Relaxed structures from a DFT study of interstitial Al at the Si core of the basal 90° Shockley partial in SiC (P63mc)

They can include metastable forms and reference structures, such as a clean host or a free molecule. Learned potentials proposed many of the starting structures, and made any amorphous part.

The defect in the dipole's cell (AlC448Si448, net moment 1 μB), relaxed in r2SCAN:
897
Lattice="19.5527 -20.1928 -1.5565 17.7566 20.1928 1.5522 0 0 12.3107" pbc="T T T"
Si 8.972 -2.388 -0.185
C 8.887 -5.505 -0.064
C 17.595 -17.963 -0.019
Si 19.384 -17.342 -0.013
C 19.463 -15.449 -0.014
Si 15.952 -14.787 -0.018
Si 21.25 -14.826 -0.013
C 15.976 -12.899 -0.015
C 21.286 -12.924 -0.014
Si 14.212 -12.267 -0.015
Si 19.516 -12.289 -0.013
Si 24.854 -12.315 -0.02
C 14.206 -10.397 -0.014
C 19.52 -10.398 -0.012
C 24.864 -10.405 -0.014
Si 12.429 -9.788 -0.016
Si 17.742 -9.765 -0.012
Si 23.081 -9.764 -0.012
Si 28.432 -9.767 -0.016
C 12.409 -7.915 -0.02
C 17.717 -7.874 -0.01
C 23.068 -7.857 -0.008
C 28.441 -7.838 -0.01
Si 8.881 -7.354 -0.036
Si 14.168 -7.282 -0.012
Si 19.485 -7.244 -0.008
Si 24.849 -7.215 -0.008
Si 30.234 -7.212 -0.018
C 14.125 -5.406 -0.007
C 19.429 -5.355 -0.003
C 24.813 -5.312 -0.004
C 30.261 -5.293 -0.022
Si 10.641 -4.888 -0.019
Si 5.408 -4.814 -0.022
Si 15.869 -4.749 -0.003
Si 21.194 -4.712 -0.003
Si 26.599 -4.664 -0.004
Si 32.084 -4.688 -0.014
C 10.65 -3.057 -0.008
C 5.491 -2.928 -0.02
C 15.767 -2.859 0.006
C 21.075 -2.817 0
C 26.529 -2.754 0.008
C 32.17 -2.787 -0.023
Si 13.983 -2.255 0.007
Si 3.792 -2.24 0.009
Si 19.256 -2.201 0.004
Si 24.626 -2.127 0.003
Si 30.38 -2.072 -0.025
C 13.777 -0.368 0.031
C 19.04 -0.316 0.01
C 36.025 -0.304 -0.011
C 4.059 -0.348 0.069
Si 5.935 0.241 0.121
Si 11.986 0.227 0.073
C 28.496 -0.376 0.893
Si 9.403 0.202 1.202
C 8.071 -3.03 1.362
Si 30.048 0.431 1.411
C 8.967 2.093 1.413
C 20.241 -17.982 1.53
C 22.125 -15.469 1.527
C 16.813 -15.431 1.521
Si 23.924 -14.855 1.52
Si 18.592 -14.808 1.523
C 13.33 -12.876 1.523
C 18.626 -12.913 1.524
C 23.955 -12.944 1.521
Si 16.861 -12.278 1.524
Si 22.18 -12.3 1.525
C 11.549 -10.408 1.523
C 16.86 -10.397 1.526
C 22.189 -10.401 1.527
C 27.539 -10.415 1.522
Si 9.771 -9.807 1.52
Si 15.084 -9.774 1.525
Si 20.407 -9.765 1.528
Si 25.758 -9.763 1.525
C 9.763 -7.943 1.509
C 15.06 -7.892 1.525
C 20.386 -7.866 1.531
C 25.757 -7.842 1.531
Si 11.527 -7.324 1.524
Si 16.821 -7.257 1.53
Si 22.162 -7.232 1.532
Si 27.544 -7.197 1.533
C 6.255 -5.458 1.514
C 11.506 -5.464 1.529
C 16.767 -5.372 1.535
C 22.112 -5.338 1.536
C 27.545 -5.273 1.542
Si 8.028 -4.878 1.456
Si 13.238 -4.787 1.531
Si 18.521 -4.728 1.537
Si 23.885 -4.685 1.537
Si 29.389 -4.68 1.539
C 2.891 -2.873 1.539
C 13.163 -2.897 1.544
C 18.404 -2.836 1.542
C 23.768 -2.789 1.542
C 29.455 -2.788 1.537
Si 6.372 -2.36 1.525
Si 11.392 -2.312 1.527
Si 27.609 -2.265 1.485
Si 16.603 -2.218 1.547
Si 21.931 -2.178 1.542
Si 33.122 -2.174 1.519
C 1.353 -0.319 1.548
C 21.686 -0.296 1.545
C 33.396 -0.279 1.505
Si 19.887 0.325 1.548
Si 35.188 0.336 1.527
Al 24.921 0.499 1.52
C 3.36 2.192 1.548
C 19.721 2.218 1.548
C 30.104 2.32 1.523
Si 5.187 2.794 1.543
Si 10.751 2.755 1.516
Si 21.47 2.855 1.549
Si 31.884 2.912 1.524
C 5.252 4.694 1.534
C 10.687 4.658 1.531
C 16.064 4.711 1.545
C 21.395 4.744 1.548
C 31.936 4.794 1.532
Si 7.059 5.304 1.508
Si 12.468 5.314 1.541
Si 17.835 5.353 1.546
Si 28.431 5.464 1.542
C 7.078 7.225 1.526
C 12.443 7.225 1.541
C 17.796 7.249 1.544
C 23.116 7.281 1.545
C 28.428 7.327 1.538
Si 10.654 7.851 1.538
Si 16.011 7.868 1.544
Si 21.34 7.885 1.544
Si 26.651 7.917 1.543
C 10.657 9.769 1.541
C 16.005 9.764 1.544
C 21.328 9.764 1.542
C 26.643 9.777 1.535
Si 14.228 10.401 1.544
Si 19.557 10.394 1.543
Si 24.866 10.382 1.538
C 24.864 12.25 1.534
C 14.25 12.308 1.546
C 19.571 12.285 1.543
Si 16.04 12.928 1.546
Si 21.346 12.896 1.541
C 16.097 14.822 1.547
C 21.389 14.778 1.541
Si 17.893 15.447 1.547
Si 16.262 17.993 1.548
C 11.151 -0.422 1.593
C 16.38 -0.333 1.565
Si 3.159 0.3 1.565
Si 14.562 0.283 1.587
C 14.377 2.177 1.553
C 24.93 2.428 1.554
Si 16.148 2.82 1.55
Si 26.676 2.932 1.579
C 26.688 4.816 1.558
Si 23.147 5.4 1.551
C 18.01 17.344 1.553
C 6.746 -0.525 1.757
Si 27.089 -0.109 1.961
C 8.277 -0.529 2.471
Si 8.807 -2.359 2.905
Si 8.881 -7.341 3.043
C 8.876 -5.481 3.019
Si 10.615 -4.832 3.049
C 30.775 -0.234 2.99
Si 32.561 0.365 3.034
Si 7.943 2.716 2.971
C 7.955 4.639 3.026
C 17.583 -17.964 3.058
Si 19.375 -17.342 3.064
C 19.458 -15.45 3.063
Si 15.958 -14.778 3.062
Si 21.246 -14.825 3.064
C 15.98 -12.895 3.063
C 21.284 -12.924 3.063
Si 14.211 -12.274 3.064
Si 19.513 -12.29 3.064
Si 24.856 -12.317 3.058
C 14.207 -10.403 3.064
C 19.519 -10.399 3.066
C 24.865 -10.406 3.064
Si 12.431 -9.793 3.061
Si 17.741 -9.767 3.066
Si 23.082 -9.764 3.066
Si 28.432 -9.767 3.063
C 12.416 -7.926 3.058
C 17.716 -7.875 3.068
C 23.069 -7.856 3.07
C 28.44 -7.839 3.072
Si 14.17 -7.283 3.063
Si 19.485 -7.244 3.071
Si 24.851 -7.213 3.071
Si 30.234 -7.216 3.078
C 14.129 -5.407 3.065
C 19.428 -5.356 3.075
C 24.816 -5.307 3.076
C 30.262 -5.302 3.09
Si 5.409 -4.82 3.063
Si 15.869 -4.747 3.073
Si 21.193 -4.713 3.077
Si 26.603 -4.651 3.09
Si 32.084 -4.696 3.072
C 5.497 -2.943 3.071
C 10.572 -2.938 3.057
C 15.763 -2.855 3.082
C 21.072 -2.82 3.082
C 32.17 -2.794 3.071
C 26.537 -2.728 3.1
Si 3.787 -2.25 3.079
Si 13.974 -2.248 3.088
Si 19.255 -2.2 3.082
Si 24.626 -2.129 3.084
Si 30.386 -2.112 3.065
C 3.976 -0.352 3.108
C 13.691 -0.367 3.143
C 19.033 -0.317 3.082
C 36.019 -0.304 3.075
Si 5.768 0.238 3.145
Si 0.517 0.319 3.092
Si 17.236 0.309 3.091
Si 22.503 0.338 3.11
C 6.072 2.128 3.066
C 11.659 2.118 3.087
C 17.064 2.203 3.086
C 22.35 2.239 3.094
C 32.718 2.26 3.063
Si 2.495 2.828 3.09
Si 13.449 2.781 3.092
Si 18.82 2.841 3.084
Si 24.075 2.926 3.097
Si 34.497 2.872 3.068
Si 29.304 3.007 3.082
C 13.375 4.68 3.082
C 18.737 4.729 3.084
C 24.027 4.803 3.104
C 29.313 4.857 3.074
Si 9.759 5.276 3.065
Si 15.155 5.334 3.084
Si 20.498 5.37 3.084
Si 25.785 5.432 3.09
Si 31.081 5.445 3.073
C 9.758 7.205 3.075
C 15.12 7.238 3.083
C 20.461 7.261 3.082
C 25.771 7.303 3.081
Si 7.978 7.858 3.069
Si 13.332 7.858 3.082
Si 18.681 7.876 3.082
Si 23.993 7.9 3.082
Si 29.312 7.922 3.077
C 13.331 9.765 3.083
C 18.671 9.764 3.082
C 23.983 9.767 3.078
Si 11.553 10.415 3.081
Si 16.897 10.397 3.082
Si 22.21 10.388 3.08
C 11.568 12.34 3.085
C 16.918 12.296 3.084
C 22.216 12.268 3.079
Si 13.366 12.95 3.084
Si 18.699 12.916 3.083
Si 23.989 12.867 3.072
C 18.754 14.806 3.085
C 13.411 14.851 3.085
Si 20.54 15.425 3.083
Si 15.223 15.465 3.085
C 15.333 17.364 3.086
Si 18.915 17.977 3.092
C 24.262 -0.295 3.166
Si 11.816 0.218 3.188
C 27.559 2.406 3.184
Si 27.866 0.647 3.84
Si 8.34 0.211 4.292
C 8.057 -3.009 4.495
Si 30.019 0.543 4.507
C 8.796 2.079 4.502
C 20.237 -17.98 4.602
C 22.123 -15.467 4.601
C 16.811 -15.434 4.601
Si 23.923 -14.853 4.595
Si 18.59 -14.81 4.603
C 13.323 -12.888 4.602
C 18.625 -12.914 4.604
C 23.954 -12.943 4.596
Si 16.86 -12.28 4.604
Si 22.18 -12.3 4.601
C 11.549 -10.409 4.599
C 16.859 -10.398 4.605
C 22.189 -10.401 4.605
C 27.538 -10.417 4.599
Si 9.772 -9.807 4.594
Si 15.084 -9.773 4.603
Si 20.407 -9.765 4.605
Si 25.759 -9.762 4.603
C 9.764 -7.945 4.582
C 15.059 -7.891 4.604
C 20.387 -7.866 4.609
C 25.758 -7.841 4.609
Si 11.526 -7.322 4.588
Si 16.82 -7.256 4.607
Si 22.162 -7.232 4.61
Si 27.543 -7.194 4.614
C 6.256 -5.464 4.596
C 11.504 -5.458 4.582
C 16.765 -5.372 4.612
C 22.113 -5.338 4.616
C 27.533 -5.264 4.629
Si 8.019 -4.869 4.555
Si 13.244 -4.798 4.604
Si 18.519 -4.728 4.614
Si 23.889 -4.687 4.623
Si 29.333 -4.613 4.611
C 2.893 -2.868 4.619
C 13.177 -2.919 4.615
C 18.401 -2.836 4.62
C 23.781 -2.798 4.636
C 29.329 -2.628 4.611
Si 11.412 -2.365 4.627
Si 6.377 -2.301 4.607
Si 16.603 -2.218 4.622
Si 21.926 -2.179 4.625
Si 33.125 -2.176 4.6
C 1.367 -0.32 4.639
C 16.392 -0.332 4.628
C 21.632 -0.301 4.626
C 33.36 -0.281 4.59
Si 14.587 0.286 4.643
Si 19.857 0.324 4.626
Si 35.166 0.337 4.606
C 3.374 2.186 4.632
C 14.392 2.179 4.625
C 19.708 2.219 4.625
C 24.947 2.288 4.646
C 30.164 2.396 4.615
Si 10.682 2.683 4.599
Si 5.207 2.779 4.626
Si 16.155 2.823 4.625
Si 21.454 2.863 4.623
Si 31.911 2.945 4.609
C 10.654 4.617 4.611
C 5.259 4.684 4.614
C 16.068 4.713 4.622
C 21.388 4.751 4.624
C 26.657 4.848 4.649
C 31.949 4.814 4.612
Si 7.066 5.291 4.587
Si 12.451 5.294 4.618
Si 17.837 5.355 4.622
Si 23.135 5.419 4.625
Si 28.426 5.45 4.621
C 7.081 7.217 4.604
C 12.435 7.214 4.619
C 17.797 7.251 4.622
C 23.111 7.293 4.623
C 28.427 7.317 4.617
Si 10.652 7.851 4.615
Si 16.012 7.869 4.621
Si 21.336 7.89 4.621
Si 26.649 7.913 4.618
C 10.657 9.769 4.619
C 16.006 9.764 4.621
C 21.325 9.767 4.619
C 26.642 9.773 4.611
Si 14.229 10.402 4.621
Si 19.555 10.395 4.621
Si 24.867 10.384 4.615
C 14.25 12.31 4.622
C 19.57 12.285 4.621
C 24.866 12.254 4.61
Si 16.04 12.929 4.622
Si 21.345 12.896 4.619
C 16.096 14.824 4.623
C 21.388 14.777 4.62
Si 17.893 15.449 4.624
C 18.007 17.347 4.63
Si 16.258 17.993 4.626
Si 27.356 -2.069 4.684
C 6.595 -0.405 4.686
Si 3.186 0.295 4.665
Si 25.045 0.378 4.669
Si 26.65 2.996 4.684
C 11.021 -0.535 4.837
C 26.804 -0.25 4.99
C 9.48 -0.556 5.514
Si 8.972 -2.388 5.97
C 17.59 -17.965 6.135
Si 19.381 -17.343 6.142
C 19.461 -15.451 6.141
Si 15.946 -14.793 6.138
Si 21.249 -14.826 6.141
C 15.972 -12.904 6.14
C 21.285 -12.925 6.141
Si 14.207 -12.272 6.139
Si 19.515 -12.29 6.142
Si 24.854 -12.316 6.135
C 14.204 -10.4 6.14
C 19.519 -10.399 6.143
C 24.864 -10.406 6.141
Si 12.428 -9.788 6.138
Si 17.742 -9.766 6.143
Si 23.082 -9.763 6.144
Si 28.433 -9.77 6.139
C 12.409 -7.915 6.135
C 17.716 -7.875 6.146
C 23.071 -7.854 6.148
C 28.443 -7.843 6.146
Si 8.881 -7.353 6.118
Si 14.168 -7.282 6.142
Si 19.484 -7.245 6.148
Si 30.234 -7.213 6.138
C 8.888 -5.505 6.091
C 14.125 -5.406 6.147
C 30.261 -5.294 6.134
Si 10.642 -4.887 6.136
Si 5.408 -4.814 6.133
Si 32.083 -4.694 6.142
C 10.65 -3.057 6.147
C 5.492 -2.929 6.135
C 32.168 -2.789 6.135
Si 30.383 -2.116 6.126
C 36.01 -0.304 6.143
C 30.689 -0.224 6.083
Si 32.524 0.371 6.121
C 11.686 2.119 6.143
C 32.714 2.258 6.147
Si 7.955 2.72 6.09
C 7.959 4.642 6.125
Si 9.76 5.28 6.145
Si 7.978 7.857 6.146
Si 24.854 -7.212 6.15
C 19.426 -5.356 6.153
C 24.822 -5.306 6.16
Si 15.869 -4.749 6.152
Si 21.19 -4.714 6.154
Si 26.61 -4.64 6.187
C 15.767 -2.858 6.161
C 21.063 -2.821 6.16
C 26.55 -2.715 6.249
Si 13.983 -2.254 6.161
Si 3.793 -2.24 6.164
Si 19.247 -2.2 6.161
Si 24.618 -2.124 6.19
C 13.777 -0.367 6.186
C 4.061 -0.348 6.223
C 19.018 -0.316 6.169
C 24.196 -0.261 6.177
Si 11.986 0.228 6.228
Si 0.504 0.321 6.162
Si 17.219 0.309 6.176
Si 22.45 0.346 6.162
C 6.103 2.137 6.182
C 17.057 2.203 6.168
C 22.33 2.246 6.163
C 27.505 2.35 6.23
Si 2.491 2.831 6.163
Si 13.461 2.793 6.156
Si 18.814 2.841 6.165
Si 24.047 2.94 6.16
Si 29.267 2.95 6.167
Si 34.495 2.87 6.152
C 13.38 4.687 6.157
C 18.734 4.729 6.163
C 24.019 4.81 6.16
C 29.293 4.821 6.16
Si 15.158 5.337 6.159
Si 20.495 5.372 6.163
Si 31.066 5.428 6.152
Si 25.77 5.457 6.174
C 9.759 7.207 6.152
C 15.122 7.239 6.159
C 20.459 7.262 6.161
C 25.764 7.319 6.162
Si 13.334 7.857 6.157
Si 18.68 7.877 6.161
Si 23.988 7.908 6.16
Si 29.31 7.923 6.153
C 13.333 9.762 6.158
C 18.67 9.764 6.16
C 23.981 9.773 6.155
Si 11.555 10.409 6.159
Si 16.897 10.398 6.16
Si 22.208 10.39 6.158
C 11.575 12.325 6.164
C 16.917 12.297 6.161
C 22.215 12.269 6.157
Si 13.368 12.946 6.162
Si 18.699 12.917 6.16
Si 23.989 12.865 6.151
C 13.417 14.847 6.164
C 18.754 14.808 6.162
Si 20.54 15.428 6.161
Si 15.225 15.465 6.163
C 15.334 17.365 6.163
Si 18.916 17.978 6.172
Si 5.936 0.241 6.276
Si 27.111 0.543 6.627
Si 9.404 0.202 7.357
C 8.071 -3.03 7.518
Si 8.028 -4.878 7.612
Si 25.019 0.542 7.63
C 8.967 2.093 7.568
C 20.244 -17.981 7.682
C 22.126 -15.469 7.681
C 16.814 -15.431 7.676
Si 23.924 -14.855 7.675
Si 18.592 -14.808 7.678
C 13.327 -12.878 7.678
C 18.626 -12.913 7.679
C 23.955 -12.944 7.676
Si 16.86 -12.279 7.678
Si 22.18 -12.299 7.679
C 11.549 -10.406 7.677
C 16.859 -10.398 7.68
C 22.189 -10.4 7.682
C 27.539 -10.417 7.677
Si 9.771 -9.805 7.676
Si 15.084 -9.774 7.679
Si 20.407 -9.765 7.683
Si 25.76 -9.764 7.681
C 9.763 -7.941 7.665
C 15.059 -7.893 7.68
C 20.386 -7.867 7.686
C 25.761 -7.845 7.686
Si 11.527 -7.324 7.68
Si 16.82 -7.257 7.684
Si 22.162 -7.233 7.687
Si 27.549 -7.202 7.688
C 6.255 -5.457 7.67
C 11.506 -5.464 7.684
C 16.765 -5.373 7.69
C 22.109 -5.34 7.692
C 27.557 -5.285 7.698
Si 13.238 -4.787 7.686
Si 18.518 -4.729 7.692
Si 23.881 -4.689 7.694
Si 29.385 -4.666 7.687
C 2.892 -2.873 7.694
C 13.163 -2.897 7.699
C 18.398 -2.836 7.7
C 23.751 -2.796 7.703
C 29.457 -2.766 7.687
Si 6.373 -2.36 7.68
Si 11.393 -2.311 7.682
Si 16.599 -2.217 7.704
Si 21.914 -2.181 7.7
Si 33.12 -2.175 7.679
Si 27.655 -2.125 7.742
C 11.151 -0.422 7.749
C 1.355 -0.319 7.697
C 16.374 -0.332 7.723
C 21.644 -0.299 7.705
C 33.363 -0.281 7.658
Si 3.16 0.3 7.718
Si 14.559 0.284 7.744
Si 19.861 0.325 7.708
Si 35.172 0.336 7.678
Si 29.956 0.402 7.66
C 3.36 2.191 7.702
C 14.376 2.177 7.709
C 19.71 2.22 7.705
C 30.096 2.291 7.696
C 24.891 2.404 7.716
Si 5.187 2.794 7.697
Si 10.751 2.755 7.672
Si 16.147 2.821 7.706
Si 21.453 2.866 7.704
Si 31.873 2.899 7.687
Si 26.642 3.015 7.737
C 5.252 4.694 7.689
C 10.687 4.657 7.687
C 16.063 4.712 7.701
C 21.387 4.751 7.704
C 31.926 4.783 7.69
C 26.658 4.863 7.719
Si 7.059 5.304 7.663
Si 12.469 5.314 7.696
Si 17.834 5.354 7.702
Si 23.136 5.41 7.706
Si 28.423 5.465 7.693
C 7.078 7.225 7.681
C 12.444 7.224 7.697
C 17.795 7.25 7.7
C 23.113 7.288 7.7
C 28.424 7.327 7.692
Si 10.655 7.85 7.694
Si 16.011 7.869 7.699
Si 21.336 7.888 7.7
Si 26.648 7.923 7.697
C 10.658 9.767 7.697
C 16.005 9.764 7.699
C 21.326 9.766 7.697
C 26.643 9.781 7.69
Si 14.228 10.401 7.699
Si 19.555 10.395 7.698
Si 24.865 10.385 7.693
C 14.251 12.308 7.701
C 19.57 12.286 7.698
C 24.864 12.252 7.689
Si 16.04 12.928 7.7
Si 21.346 12.898 7.696
C 16.096 14.824 7.702
C 21.389 14.779 7.696
Si 17.892 15.448 7.702
C 18.006 17.345 7.707
Si 16.257 17.993 7.703
C 28.207 -0.263 7.849
C 6.747 -0.525 7.912
C 8.277 -0.529 8.627
Si 8.807 -2.359 9.061
Si 7.943 2.716 9.126
C 17.595 -17.962 9.211
Si 19.383 -17.34 9.218
C 19.462 -15.448 9.217
Si 15.962 -14.775 9.216
Si 21.248 -14.824 9.218
C 15.982 -12.892 9.218
C 21.285 -12.923 9.218
Si 14.213 -12.27 9.217
Si 19.514 -12.289 9.219
Si 24.856 -12.318 9.213
C 14.207 -10.4 9.218
C 19.519 -10.398 9.221
C 24.865 -10.407 9.219
Si 12.431 -9.792 9.216
Si 17.741 -9.767 9.22
Si 23.083 -9.764 9.221
Si 28.433 -9.77 9.218
C 12.415 -7.925 9.213
C 17.715 -7.876 9.223
C 23.072 -7.854 9.225
C 28.444 -7.844 9.226
Si 8.88 -7.34 9.199
Si 14.17 -7.283 9.218
Si 19.484 -7.245 9.225
Si 24.855 -7.213 9.224
Si 30.234 -7.212 9.231
C 8.876 -5.48 9.174
C 14.128 -5.407 9.221
C 19.425 -5.357 9.23
C 24.824 -5.306 9.225
C 30.263 -5.292 9.24
Si 5.409 -4.82 9.219
Si 10.615 -4.832 9.205
Si 15.868 -4.747 9.229
Si 21.189 -4.715 9.232
Si 32.088 -4.695 9.228
Si 26.613 -4.642 9.218
C 5.497 -2.942 9.227
C 10.573 -2.938 9.212
C 15.762 -2.855 9.239
C 21.062 -2.823 9.238
C 32.182 -2.794 9.231
C 26.556 -2.713 9.203
Si 3.787 -2.25 9.233
Si 13.973 -2.248 9.244
Si 19.249 -2.201 9.239
Si 24.648 -2.125 9.206
Si 30.406 -2.111 9.228
C 19.025 -0.317 9.243
C 36.03 -0.304 9.215
C 24.322 -0.243 9.176
C 30.788 -0.23 9.186
Si 0.522 0.319 9.239
Si 22.504 0.352 9.219
Si 32.57 0.368 9.211
C 6.072 2.128 9.221
C 11.659 2.118 9.243
C 17.062 2.203 9.244
C 22.337 2.246 9.244
C 32.724 2.26 9.221
Si 2.497 2.829 9.244
Si 13.449 2.781 9.248
Si 18.817 2.842 9.243
Si 34.501 2.873 9.224
Si 29.293 3.007 9.227
C 7.956 4.639 9.181
C 13.375 4.68 9.238
C 18.736 4.73 9.241
C 29.302 4.856 9.227
Si 9.759 5.276 9.221
Si 15.155 5.334 9.241
Si 20.495 5.373 9.243
Si 31.076 5.442 9.229
C 9.759 7.204 9.231
C 15.121 7.238 9.239
C 20.46 7.262 9.239
C 25.764 7.324 9.239
Si 7.979 7.857 9.224
Si 13.332 7.858 9.238
Si 18.68 7.877 9.239
Si 23.987 7.91 9.239
Si 29.311 7.926 9.23
C 13.332 9.765 9.238
C 18.67 9.764 9.237
C 23.98 9.774 9.233
Si 11.553 10.415 9.237
Si 16.897 10.398 9.238
Si 22.208 10.391 9.235
C 11.569 12.34 9.24
C 16.918 12.296 9.238
C 22.215 12.271 9.234
Si 13.366 12.949 9.239
Si 18.699 12.916 9.238
Si 23.988 12.868 9.228
C 18.754 14.806 9.239
C 13.412 14.851 9.24
Si 20.54 15.425 9.238
Si 15.223 15.466 9.241
C 15.331 17.366 9.241
Si 18.916 17.977 9.246
C 3.976 -0.352 9.262
C 13.69 -0.367 9.3
Si 5.769 0.238 9.299
Si 11.815 0.218 9.345
Si 17.231 0.309 9.251
C 27.534 2.387 9.265
Si 24.049 2.943 9.261
C 24.02 4.813 9.255
Si 25.77 5.463 9.25
Si 27.791 0.564 9.44
Si 8.339 0.211 10.448
C 9.764 -7.944 10.738
Si 11.526 -7.322 10.744
C 11.504 -5.458 10.737
Si 8.019 -4.869 10.711
C 8.057 -3.009 10.651
C 26.789 -0.261 10.71
C 33.424 -0.282 10.727
Si 25.056 0.395 10.743
Si 30.019 0.564 10.702
C 8.796 2.079 10.658
Si 7.066 5.29 10.743
C 20.241 -17.979 10.758
C 22.125 -15.467 10.756
C 16.819 -15.426 10.755
Si 23.923 -14.853 10.751
Si 18.596 -14.806 10.758
C 13.33 -12.875 10.757
C 18.628 -12.911 10.758
C 23.955 -12.943 10.752
Si 16.862 -12.277 10.759
Si 22.18 -12.299 10.756
C 11.55 -10.407 10.755
C 16.86 -10.396 10.76
C 22.189 -10.401 10.759
C 27.538 -10.416 10.754
Si 9.772 -9.807 10.751
Si 15.084 -9.772 10.758
Si 20.407 -9.765 10.76
Si 25.759 -9.763 10.758
C 15.059 -7.89 10.759
C 20.387 -7.866 10.763
C 25.758 -7.842 10.763
Si 16.82 -7.256 10.762
Si 22.163 -7.232 10.764
Si 27.545 -7.195 10.761
C 6.256 -5.464 10.751
C 16.765 -5.373 10.767
C 22.114 -5.337 10.768
C 27.536 -5.268 10.764
Si 13.244 -4.798 10.76
Si 18.519 -4.729 10.77
Si 23.89 -4.686 10.761
Si 29.338 -4.609 10.765
C 2.894 -2.868 10.774
C 13.177 -2.919 10.772
C 18.401 -2.837 10.778
C 23.79 -2.793 10.755
C 29.335 -2.62 10.757
Si 11.411 -2.365 10.783
Si 6.376 -2.301 10.763
Si 16.603 -2.218 10.779
Si 21.935 -2.18 10.768
Si 33.14 -2.172 10.76
Si 27.369 -2.091 10.778
C 6.594 -0.405 10.841
C 1.369 -0.319 10.792
C 16.393 -0.333 10.788
C 21.667 -0.299 10.757
Si 3.187 0.295 10.819
Si 14.587 0.285 10.801
Si 19.874 0.324 10.773
Si 35.199 0.337 10.751
C 3.374 2.186 10.787
C 14.392 2.179 10.782
C 19.713 2.218 10.782
C 24.953 2.298 10.778
C 30.165 2.415 10.757
Si 10.682 2.683 10.755
Si 5.207 2.779 10.781
Si 16.156 2.823 10.782
Si 21.458 2.862 10.785
Si 26.653 3.012 10.783
Si 31.919 2.95 10.761
C 10.654 4.617 10.766
C 5.259 4.684 10.769
C 16.068 4.713 10.779
C 21.389 4.75 10.781
C 31.952 4.82 10.766
C 26.66 4.857 10.78
Si 12.451 5.294 10.773
Si 17.837 5.355 10.78
Si 23.135 5.422 10.785
Si 28.427 5.465 10.772
C 7.081 7.217 10.759
C 12.435 7.213 10.774
C 17.797 7.251 10.778
C 23.111 7.295 10.778
C 28.426 7.327 10.77
Si 10.653 7.85 10.77
Si 16.012 7.869 10.777
Si 21.336 7.891 10.778
Si 26.648 7.918 10.777
C 10.658 9.767 10.774
C 16.006 9.764 10.776
C 21.325 9.767 10.775
C 26.642 9.777 10.769
Si 14.229 10.403 10.776
Si 19.555 10.396 10.776
Si 24.866 10.386 10.771
C 14.251 12.31 10.777
C 19.57 12.286 10.776
C 24.865 12.255 10.766
Si 16.04 12.929 10.777
Si 21.345 12.896 10.774
C 16.097 14.823 10.778
C 21.388 14.777 10.775
Si 17.894 15.448 10.779
C 18.01 17.346 10.784
Si 16.263 17.993 10.78
C 11.02 -0.535 10.993
C 9.479 -0.556 11.669
Si 27.764 0.611 11.958
C 24.247 -0.298 12.219
C 30.866 -0.203 12.193
Si 7.954 2.72 12.245
Si 0.511 0.321 12.319
Si 17.23 0.309 12.33
Si 22.502 0.337 12.294
Si 32.614 0.378 12.252
C 6.102 2.137 12.337
C 11.686 2.119 12.299
C 17.062 2.202 12.324
C 22.353 2.24 12.315
C 32.736 2.27 12.296
C 27.545 2.402 12.291
Si 2.493 2.832 12.319
Si 13.461 2.793 12.311
Si 18.82 2.839 12.322
Si 24.077 2.934 12.323
Si 34.509 2.879 12.304
Si 29.3 3.01 12.299
C 7.959 4.642 12.281
C 13.38 4.687 12.313
C 18.737 4.727 12.319
C 24.027 4.808 12.309
C 29.309 4.86 12.31
Si 9.76 5.28 12.3
Si 15.158 5.337 12.315
Si 20.498 5.37 12.321
Si 25.785 5.437 12.333
Si 31.08 5.447 12.306
C 9.759 7.207 12.308
C 15.122 7.239 12.315
C 20.461 7.26 12.317
C 25.771 7.307 12.319
Si 7.978 7.858 12.302
Si 13.333 7.857 12.312
Si 18.681 7.876 12.317
Si 23.993 7.901 12.317
Si 29.312 7.926 12.31
C 13.333 9.763 12.313
C 18.67 9.764 12.316
C 23.983 9.769 12.311
Si 11.555 10.41 12.314
Si 16.897 10.397 12.316
Si 22.21 10.388 12.313
C 11.574 12.328 12.317
C 16.918 12.296 12.316
C 22.216 12.268 12.312
Si 13.369 12.947 12.318
Si 18.699 12.917 12.316
Si 23.989 12.864 12.307
C 13.419 14.847 12.319
C 18.754 14.807 12.318
Si 20.54 15.428 12.317
Si 15.228 15.464 12.319
C 15.344 17.361 12.319
Si 18.918 17.978 12.327
